Relaxed crystal structures

Na3Mg2NbO6 (C2/m), relaxed in r2SCAN:
{"group": "C2/m", "cell": {"a": 5.312, "b": 9.199, "c": 5.645, "beta": 108.27}, "sites": [["Na", "2a", 0, 0, 0], ["Na", "4g", 0, 0.328, 0], ["Mg", "4h", 0, 0.1664, 0.5], ["Nb", "2d", 0, 0.5, 0.5], ["O", "4i", 0.2508, 0, 0.7033], ["O", "8j", 0.2267, 0.3412, 0.7038]]}

NaNbO3 (Pm-3m), relaxed in r2SCAN:
{"group": "Pm-3m", "cell": {"a": 3.948}, "sites": [["Na", "1a", 0, 0, 0], ["Nb", "1b", 0.5, 0.5, 0.5], ["O", "3c", 0, 0.5, 0.5]]}

Na3Nb(O2)4 (I-42m), relaxed in r2SCAN:
{"group": "I-42m", "cell": {"a": 6.166, "c": 7.703}, "sites": [["Nb", "2a", 0, 0, 0], ["Na", "2b", 0, 0, 0.5], ["Na", "4d", 0, 0.5, 0.25], ["O", "8i", 0.1568, 0.1568, 0.1918], ["O", "8i", 0.2331, 0.2331, 0.0191]]}

Na2Nb3O6 (P-62m), relaxed in r2SCAN:
{"group": "P-62m", "cell": {"a": 5.11, "c": 5.857}, "sites": [["Na", "2d", "1/3", "2/3", 0.5], ["Nb", "3f", 0.3267, 0, 0], ["O", "6i", 0.6607, 0, 0.2128]]}

NaMgNbO4 (Imma), relaxed in r2SCAN:
{"group": "Imma", "cell": {"a": 6.224, "b": 6.228, "c": 8.955}, "sites": [["Nb", "4a", 0, 0, 0], ["Mg", "4d", 0.25, 0.25, 0.75], ["Na", "4e", 0, 0.25, 0.3613], ["O", "8h", 0, 0.968, 0.2158], ["O", "8i", 0.2897, 0.25, 0.5038]]}

NaNb2O4 (F-43m), relaxed in r2SCAN:
{"group": "F-43m", "cell": {"a": 8.852}, "sites": [["Na", "4a", 0, 0, 0], ["Na", "4c", 0.25, 0.25, 0.25], ["Nb", "16e", 0.6161, 0.6161, 0.6161], ["O", "16e", 0.3814, 0.3814, 0.3814], ["O", "16e", 0.8555, 0.8555, 0.8555]]}
